Relaxed surfaces of Ca2V2O7 (P-1)

Miller indices refer to the conventional cell with roughly a = 6.7 Å, b = 7.0 Å, c = 7.0 Å, alpha = 85.8°, beta = 63.9°, gamma = 82.7°. A slab's termination, or an adsorbate's site, needn't be the most stable one. Unless it was free, the lattice is the bulk crystal's, which may come from another functional.

A (001) slab (8 Ca, 28 O and 8 V atoms), relaxed in r2SCAN:
44
Lattice="6.6616 0 0 0.8844 6.8862 0 0 0 26.6309" pbc="T T F"
O 6.581 5.569 7.443
O 2.98 5.414 7.991
O 5.125 3.229 8.101
Ca 5.525 0.89 8.342
O 3.272 0.984 8.277
Ca 2.822 3.22 8.651
V 6.061 4.57 8.652
V 3.403 6.561 9.06
O 0.903 0.618 9.309
O 0.756 3.944 9.508
O 5.096 5.707 9.654
O 5.522 1.379 10.641
O 3.308 3.138 10.875
O 3.043 6.283 10.91
V 0.638 0.352 11.133
V 4.587 2.371 11.701
Ca 1.256 3.842 11.808
O 7.241 6.042 11.832
O 1.097 1.524 12.21
Ca 4.967 5.919 12.197
O 5.564 3.593 12.441
O 3.947 1.372 12.9
O 3.135 5.752 13.731
O 1.518 3.531 14.19
Ca 2.115 1.205 14.434
O 5.985 5.6 14.42
O 6.502 1.082 14.799
Ca 5.826 3.283 14.823
V 2.495 4.753 14.93
V 6.444 6.772 15.498
O 4.039 0.841 15.721
O 3.774 3.986 15.756
O 1.56 5.745 15.99
O 1.986 1.417 16.977
O 6.326 3.18 17.123
O 6.179 6.506 17.322
V 3.679 0.563 17.571
V 1.021 2.554 17.979
Ca 4.26 3.904 17.98
Ca 1.557 6.234 18.288
O 3.81 6.14 18.354
O 1.957 3.895 18.529
O 4.102 1.71 18.64
O 0.501 1.555 19.188

A (001) slab (8 Ca, 28 O and 8 V atoms), relaxed in r2SCAN:
44
Lattice="6.6616 0 0 0.8844 6.8862 0 0 0 26.8209" pbc="T T F"
O 1.251 0.227 6.691
O 5.54 1.71 7.4
V 0.231 0.516 7.887
O 3.416 3.589 8.135
O 7.075 5.895 8.433
V 4.573 2.48 8.646
Ca 1.232 3.756 8.815
O 1.067 1.403 9.09
Ca 4.939 5.761 9.226
O 3.93 1.269 9.645
O 5.637 3.501 9.551
O 3.086 5.733 10.658
O 1.549 3.484 11.14
Ca 2.113 1.174 11.192
O 6.04 5.579 11.308
O 6.535 1.06 11.797
Ca 5.883 3.268 11.84
V 2.5 4.723 11.89
V 6.499 6.711 12.434
O 4.032 0.781 12.581
O 3.807 3.997 12.696
O 1.516 5.65 12.965
O 2.003 1.593 13.856
O 6.373 3.246 14.125
O 6.148 6.462 14.24
V 3.682 0.532 14.387
V 1.02 2.52 14.931
Ca 4.297 3.975 14.981
O 3.646 6.183 15.023
O 4.141 1.664 15.513
Ca 1.406 6.069 15.628
O 1.97 3.759 15.681
O 0.434 1.51 16.163
O 6.25 5.974 17.176
O 4.544 3.742 17.27
Ca 5.242 1.482 17.595
O 2.452 5.84 17.731
Ca 2.287 3.487 18.006
V 5.608 4.763 18.175
O 3.105 1.348 18.387
O 6.765 3.654 18.686
V 3.289 6.727 18.934
O 4.64 5.533 19.421
O 1.384 0.13 20.13

A (110) slab (12 Ca, 42 O and 12 V atoms), relaxed in r2SCAN:
66
Lattice="7.0231 0 0 2.4325 8.6533 0 0 0 28.9003" pbc="T T F"
O 5.098 4.858 7.065
O 7.819 4.205 7.467
Ca 2.98 4.759 7.826
V 6.454 4.987 8.043
O 6.996 6.703 8.185
O 2.72 0.169 8.358
V 6.492 8.142 9.069
O 5.412 0.557 9.168
Ca 0.671 0.053 9.29
O 3.22 3.08 9.25
O 3.004 6.401 9.491
O 6.014 4.449 9.607
O 0.779 2.062 10.288
Ca 5.316 2.45 10.505
V 2.138 3.038 10.54
O 6.028 7.671 10.635
O 1.614 4.663 10.906
V 2.848 6.156 11.177
Ca 6.487 5.585 11.6
O 3.309 7.93 11.605
O 3.159 2.414 11.776
O 4.074 5.269 11.831
O 5.293 0.638 12.201
O 8.483 6.638 12.341
Ca 2.897 0.225 12.558
O 6.055 3.475 12.663
V 8.931 8.374 12.834
O 0.722 1.218 13.279
O 5.87 6.796 13.644
Ca 3.854 3.573 13.719
V 7.196 2.804 13.773
O 1.477 3.871 13.969
O 3.576 1.39 14.438
O 8.688 8.063 14.463
O 3.764 5.581 14.931
V 5.068 6.648 15.127
Ca 8.41 5.88 15.181
O 6.394 2.657 15.256
O 4.519 8.235 15.621
V 3.333 1.079 16.067
O 6.209 5.978 16.238
Ca 6.935 0.575 16.342
O 3.781 2.815 16.559
O 4.539 0.162 16.699
O 8.19 4.183 17.069
O 2.082 7.039 17.124
O 1.932 1.523 17.296
Ca 5.777 3.868 17.3
V 2.393 3.296 17.724
O 3.627 4.79 17.995
O 6.236 1.782 18.265
V 3.103 6.415 18.361
Ca 6.948 7.002 18.395
O 4.462 7.391 18.612
O 6.25 5.004 19.293
O 2.237 3.052 19.41
Ca 2.137 0.747 19.611
O 4.42 0.243 19.732
O 2.021 6.373 19.65
V 5.772 1.31 19.832
O 7.112 0.63 20.543
O 5.268 2.75 20.715
V 5.81 4.465 20.857
Ca 2.261 4.694 21.074
O 4.445 5.247 21.434
O 7.166 4.595 21.836

A (102) slab (12 Ca, 42 O and 12 V atoms), relaxed in r2SCAN:
66
Lattice="6.9428 0 0 -1.1844 11.9522 0 0 0 26.4259" pbc="T T F"
O 3.084 11.182 7.933
O 5.245 5.247 8.362
O 1.264 9.117 8.68
Ca 2.92 5.041 8.845
O 0.783 6.603 8.768
O 0.843 4.076 9.029
V 1.967 10.684 9.037
V -0.372 5.277 9.345
Ca 5.109 11.155 9.388
O 0.682 11.801 9.363
O 3.576 2.92 9.496
O 6.084 1.486 9.686
V 0.306 8.025 9.871
O 5.773 8.93 9.86
Ca 1.451 2.088 10.018
V 4.969 2.546 10.433
O 3.044 10.401 10.39
O 6.286 6.494 10.684
O 5.807 4.011 10.798
O 3.127 5.994 10.912
Ca 3.892 8.257 11.056
O 1.272 8.274 11.193
O 5.159 11.266 11.825
O 4.428 1.804 11.879
O 1.741 3.73 12.032
O 1.318 1.208 12.164
V 2.617 5.189 12.329
Ca 2.831 11.515 12.368
Ca 6.217 5.553 12.794
O 0.725 10.678 12.779
V -0.612 11.655 12.926
O 5.644 7.905 13.148
O 3.302 9.233 13.108
O 3.994 4.889 13.318
O 1.653 6.217 13.278
V 0.965 2.467 13.5
O 6.571 3.444 13.647
Ca 1.08 8.569 13.632
Ca 4.465 2.607 14.058
V 4.679 8.934 14.097
O 0.22 0.962 14.262
O 5.556 10.392 14.394
O 4.053 0.366 14.547
O 2.137 2.856 14.601
O 6.024 5.848 15.233
Ca 3.404 5.865 15.37
O 4.169 8.128 15.514
O 1.489 10.111 15.628
O 1.01 7.628 15.742
O 4.253 3.721 16.036
V 2.327 11.576 15.993
Ca 0.087 0.082 16.407
O 1.524 5.192 16.566
V 0.048 6.097 16.555
O 2.396 0.684 16.74
O 3.721 11.202 16.93
Ca 2.188 2.967 17.038
O 6.615 2.321 17.063
V 0.726 8.845 17.081
V 5.33 3.439 17.389
O -0.489 10.046 17.397
Ca 4.377 9.081 17.581
O 6.033 5.005 17.746
O -0.429 7.519 17.658
O 2.052 8.875 18.064
O 4.213 2.94 18.493
